Relaxed surfaces of Zr4N3 (I4/mmm)

Miller indices refer to the conventional cell with roughly a = 4.6 Å, c = 9.1 Å. A slab's termination, or an adsorbate's site, needn't be the most stable one. Unless it was free, the lattice is the bulk crystal's, which may come from another functional.

A (100) slab (15 N and 20 Zr atoms), relaxed in r2SCAN:
35
Lattice="4.5788 0 0 0 9.2507 0 0 0 24.1577" pbc="T T F"
N 2.289 2.294 7.425
N 0 4.625 7.412
N 2.289 6.957 7.425
Zr 2.289 0 7.594
Zr 0 2.453 7.63
Zr 2.289 4.625 7.552
Zr 0 6.797 7.63
Zr 0 0 9.773
N 2.289 0 9.799
Zr 2.289 2.235 9.809
N 0 2.32 9.804
Zr 0 4.625 9.801
N 0 6.931 9.804
Zr 2.289 7.015 9.809
Zr 2.289 0 12.079
N 2.289 2.304 12.079
Zr 0 2.439 12.079
N 0 4.625 12.079
Zr 2.289 4.625 12.079
Zr 0 6.812 12.079
N 2.289 6.947 12.079
Zr 2.289 2.235 14.348
Zr 2.289 7.015 14.348
Zr 0 0 14.385
N 2.289 0 14.358
N 0 2.32 14.353
Zr 0 4.625 14.357
N 0 6.931 14.353
Zr 0 2.453 16.527
Zr 0 6.797 16.527
Zr 2.289 0 16.563
Zr 2.289 4.625 16.606
N 2.289 2.294 16.733
N 0 4.625 16.746
N 2.289 6.957 16.733

A (001) slab (9 N and 12 Zr atoms), relaxed in r2SCAN with the first 7 atoms held:
21
Lattice="4.5788 0 0 0 4.5788 0 0 0 26.6825" pbc="T T F"
Zr 2.289 2.289 12.125
N 2.289 0 12.245
N 0 2.289 12.245
Zr 0 0 12.364
N 0 0 14.557
Zr 2.289 0 14.557
Zr 0 2.289 14.557
N 2.289 0 7.534
N 0 2.289 7.534
Zr 0 0 7.627
Zr 2.289 2.289 7.77
Zr 2.289 0 9.947
Zr 0 2.289 9.947
N 2.289 2.289 9.917
Zr 0 0 16.74
N 2.289 0 16.886
N 0 2.289 16.886
Zr 2.289 2.289 16.915
Zr 2.289 0 19.049
Zr 0 2.289 19.049
N 2.289 2.289 19.234
